Relaxed surfaces of Ni5IrTe4 (Pm)

Miller indices refer to the conventional cell with roughly a = 7.6 Å, b = 3.8 Å, c = 6.1 Å, beta = 91.0°. A slab's termination, or an adsorbate's site, needn't be the most stable one. Unless it was free, the lattice is the bulk crystal's, which may come from another functional.

A (001) slab (3 Ir, 15 Ni and 12 Te atoms), relaxed in r2SCAN with the first 10 atoms held:
30
Lattice="3.8203 0 0 0 7.5832 0 0 0 30.2232" pbc="T T F"
Te 1.91 4.283 13.324
Te 1.91 0.535 13.443
Ni 0 2.36 13.366
Ni 0 4.42 14.92
Ni 1.91 6.214 15.002
Ni 1.91 2.371 15.106
Ni 0 0.503 15.178
Ir 1.91 4.307 16.815
Te 0 6.212 16.814
Te 0 2.402 16.9
Te 1.91 4.409 7.103
Te 1.91 0.814 7.251
Ni 0 2.612 7.46
Ni 0 4.701 8.77
Ni 1.91 6.423 8.758
Ni 0 0.659 9.009
Ni 1.91 2.57 9.051
Ir 1.91 4.571 10.652
Te 0 6.438 10.676
Te 0 2.609 10.758
Te 1.91 4.107 19.466
Te 1.91 0.344 19.615
Ni 0 2.083 19.559
Ni 0 4.188 21.007
Ni 1.91 6.071 21.174
Ni 1.91 2.139 21.309
Ni 0 0.316 21.488
Ir 1.91 4.143 22.798
Te 0 5.95 23.128
Te 0 2.311 23.194
